Relaxed surfaces of GdGaO3 (Pnma)

Miller indices refer to the conventional cell with roughly a = 5.5 Å, b = 7.6 Å, c = 5.3 Å. A slab's termination, or an adsorbate's site, needn't be the most stable one. Unless it was free, the lattice is the bulk crystal's, which may come from another functional.

A (100) slab (8 Ga, 8 Gd and 24 O atoms), relaxed in r2SCAN:
40
Lattice="5.3224 0 0 0 7.6139 0 0 0 25.9141" pbc="T T F"
O 1.709 3.947 7.898
O 1.709 7.474 7.898
Gd 2.513 1.903 8.507
O 4.794 5.71 8.54
O 0.296 1.903 8.858
Ga 0.116 3.937 8.896
Ga 0.116 7.484 8.896
Gd 2.609 5.71 8.986
O 3.754 0.36 9.835
O 3.754 3.447 9.835
O 1.029 4.192 10.562
O 1.029 7.229 10.562
Gd 5.186 1.903 11.178
O 3.195 5.71 11.367
Ga 2.677 3.844 11.531
Ga 2.677 7.577 11.531
O 2.167 1.903 11.596
Gd 0.069 5.71 12.007
O 4.251 0.373 12.657
O 4.251 3.433 12.657
O 1.59 4.18 13.257
O 1.59 7.24 13.257
Gd 2.73 1.903 13.907
O 4.828 5.71 14.318
Ga 0.016 0.037 14.383
Ga 0.016 3.77 14.383
O 0.533 1.903 14.547
Gd 2.525 5.71 14.736
O 3.69 0.385 15.352
O 3.69 3.422 15.352
O 1.093 4.167 16.079
O 1.093 7.254 16.079
Gd 5.27 1.903 16.928
Ga 2.777 0.13 17.019
Ga 2.777 3.677 17.019
O 2.957 5.71 17.056
O 2.133 1.903 17.374
Gd 5.174 5.71 17.407
O 4.37 0.14 18.016
O 4.37 3.667 18.016

A (121) slab (16 Ga, 16 Gd and 48 O atoms), relaxed in r2SCAN:
80
Lattice="7.6817 0 0 -0.3062 10.8113 0 0 0 25.8236" pbc="T T F"
O 3.781 1.734 7.881
O 7.542 3.566 7.922
O -0.245 8.994 7.899
O 3.937 7.144 7.965
O 1.992 5.165 8.328
Gd 1.957 2.826 8.627
Gd 5.664 2.756 8.759
Ga 3.986 0.168 8.913
O 5.993 0.449 8.916
Ga 0.149 5.145 8.908
Gd 5.84 7.878 8.943
Gd 2.033 8.036 8.872
O 1.895 10.301 8.9
Ga -0.144 10.535 8.893
Ga 3.767 5.555 8.97
O 5.756 5.331 9.191
O 0.21 6.895 9.739
O 0.658 1.427 9.917
O 3.641 3.771 9.884
O 4.172 9.223 9.879
O 3.255 6.566 10.494
O 3.788 1.004 10.632
O 0.454 4.238 10.571
O 7.282 9.639 10.584
O 5.941 2.631 11.028
Gd 1.873 0.056 11.432
Gd 5.827 0.109 11.357
O 5.761 7.477 11.473
Ga -0.022 8.003 11.544
Ga 3.847 8.076 11.511
Ga 0.175 2.601 11.556
Ga 4.027 2.673 11.569
Gd 6.164 5.217 11.613
O 1.889 8.58 11.55
Gd 2.169 5.128 11.828
O 2.1 2.645 12.078
O 4.273 4.347 12.545
O 7.558 0.984 12.604
O 0.423 6.405 12.597
O 4.307 9.553 12.709
O 7.371 3.805 13.114
O 4.427 1.562 13.219
O 3.573 6.952 13.227
O 7.405 9.01 13.279
O 1.897 10.713 13.745
Gd 1.827 8.229 13.994
Gd 5.514 8.141 14.208
O 2.108 4.777 14.274
Ga 0.15 5.282 14.311
Ga 4.019 5.354 14.278
Ga -0.031 10.684 14.253
Ga 3.822 10.756 14.267
Gd 2.43 2.49 14.391
O 5.917 5.88 14.352
Gd 6.158 2.437 14.465
O 5.738 10.726 14.794
O 0.515 1.542 15.191
O 4.397 3.718 15.239
O 0.741 6.792 15.329
O 3.542 9.119 15.252
O 3.647 1.119 15.906
O 7.507 4.134 15.944
O 0.356 9.587 15.938
O 3.786 6.462 16.086
O 5.923 8.027 16.632
O 5.993 2.097 16.907
Ga 0.317 2.378 16.91
Ga 4.142 2.822 16.93
O 2.102 3.055 16.924
Gd 1.962 5.321 16.949
Gd 5.839 5.48 16.879
Ga 0.229 7.803 16.853
Ga 3.847 8.212 16.915
Gd 6.014 10.601 17.063
Gd 2.039 10.532 17.194
O 2.004 8.194 17.495
O 0.522 0.812 17.942
O 4.243 4.362 17.924
O 0.061 6.214 17.858
O 4.137 9.791 17.902

A (001) slab (8 Ga, 8 Gd and 24 O atoms), relaxed in r2SCAN:
40
Lattice="5.539 0 0 0 7.6139 0 0 0 27.6602" pbc="T T F"
O 4.762 3.531 8.813
O 4.528 7.504 8.837
O 2.529 5.39 9.086
Gd 0.248 5.524 9.259
Gd 0.145 1.675 9.726
Ga 3.151 3.732 9.707
Ga 2.988 7.236 9.765
O 2.418 2.023 9.912
O 1.231 7.266 10.468
O 0.781 4.32 10.993
O 3.527 4.034 11.536
O 3.657 7.234 11.521
O 5.127 1.825 11.857
Gd 2.124 5.684 12.325
Gd 2.767 1.864 12.382
Ga 5.221 3.843 12.465
Ga 5.185 7.609 12.633
O 5.449 5.757 13.073
O 1.369 0.386 13.482
O 1.308 3.304 13.499
O 4.077 0.488 14.1
O 4.137 3.407 14.117
O 2.679 5.649 14.529
Ga 2.415 3.797 14.967
Ga 2.451 7.564 15.135
Gd 5.535 1.928 15.218
Gd 4.893 5.723 15.276
O 2.356 1.968 15.742
O 0.886 4.171 16.079
O 0.757 7.372 16.064
O 3.551 7.089 16.608
O 3.997 4.141 17.13
O 5.187 1.772 17.689
Ga 0.215 4.165 17.835
Ga 0.378 0.06 17.893
Gd 2.913 2.118 17.874
Gd 3.014 5.883 18.339
O 5.295 6.015 18.513
O 1.99 0.261 18.787
O 1.756 3.902 18.761

A (120) slab (16 Ga, 16 Gd and 48 O atoms), relaxed in r2SCAN:
80
Lattice="5.3224 0 0 0 13.4422 0 0 0 27.6074" pbc="T T F"
O 3.358 12.181 7.692
O 1.647 5.699 7.879
Gd 2.662 10.173 8.21
O 4.016 8.21 8.348
O 4.845 3.693 8.447
Ga 2.711 0.197 8.524
O 0.504 10.389 8.474
Gd 2.689 3.788 8.558
Ga 2.722 6.965 8.589
O 1.688 1.71 8.73
O 4.253 0.832 9.375
O 1.495 7.994 9.561
Ga 0.025 2.388 9.702
Gd 5.163 12.166 9.72
Gd 0.21 5.85 9.829
Ga 5.238 9.1 9.785
O 3.319 5.695 9.87
O 2.022 12.677 10.04
O 3.643 10.317 10.191
O 1.212 3.963 10.494
O 3.77 3.128 10.884
O 4.724 7.879 11.231
O 1.014 10.28 11.177
Gd 2.764 1.121 11.37
O 0.536 1.477 11.483
Ga 2.721 4.698 11.492
Ga 2.592 11.432 11.515
Gd 2.518 8.347 11.685
O 4.232 12.536 11.777
O 1.57 6.265 12.029
O 4.243 5.385 12.469
O 1.607 12.584 12.738
Gd 5.271 3.333 12.782
Ga 5.277 6.962 12.932
O 3.146 10.196 12.947
Ga 0.029 0.245 12.987
O 2.161 3.723 13.121
Gd 0.043 10.6 13.22
O 3.796 1.39 13.375
O 1.01 8.531 13.657
O 3.671 7.698 13.95
O 1.135 1.397 14.232
Gd 2.704 5.628 14.388
O 4.822 12.506 14.487
Ga 2.69 2.542 14.621
O 0.485 6.033 14.661
Ga 2.616 9.267 14.675
Gd 2.61 12.895 14.825
O 4.268 3.645 14.87
O 1.582 10.844 15.138
O 4.232 9.964 15.578
O 1.571 3.693 15.831
Gd 5.179 7.882 15.922
O 3.197 1.31 16.125
Ga 5.254 4.797 16.093
Ga 0.059 11.531 16.116
Gd 0.103 1.666 16.237
O 3.675 5.949 16.43
O 2.063 8.35 16.376
O 1.109 13.101 16.724
O 3.873 12.265 17.114
O 0.982 5.912 17.417
O 4.683 3.552 17.567
O 0.657 10.534 17.737
Ga 2.576 7.129 17.823
Gd 2.871 10.379 17.778
Ga 2.686 0.399 17.905
Gd 2.502 4.063 17.887
O 4.156 8.235 18.046
O 1.592 1.955 18.232
O 4.349 1.077 18.878
Ga 0.061 9.264 19.019
Gd 0.028 12.441 19.049
Ga 0.05 2.59 19.083
O 3.165 5.84 19.133
O 2.184 12.536 19.161
O 1.355 8.019 19.259
Gd 0.001 6.055 19.397
O 4.308 10.53 19.728
O 0.696 4.048 19.916
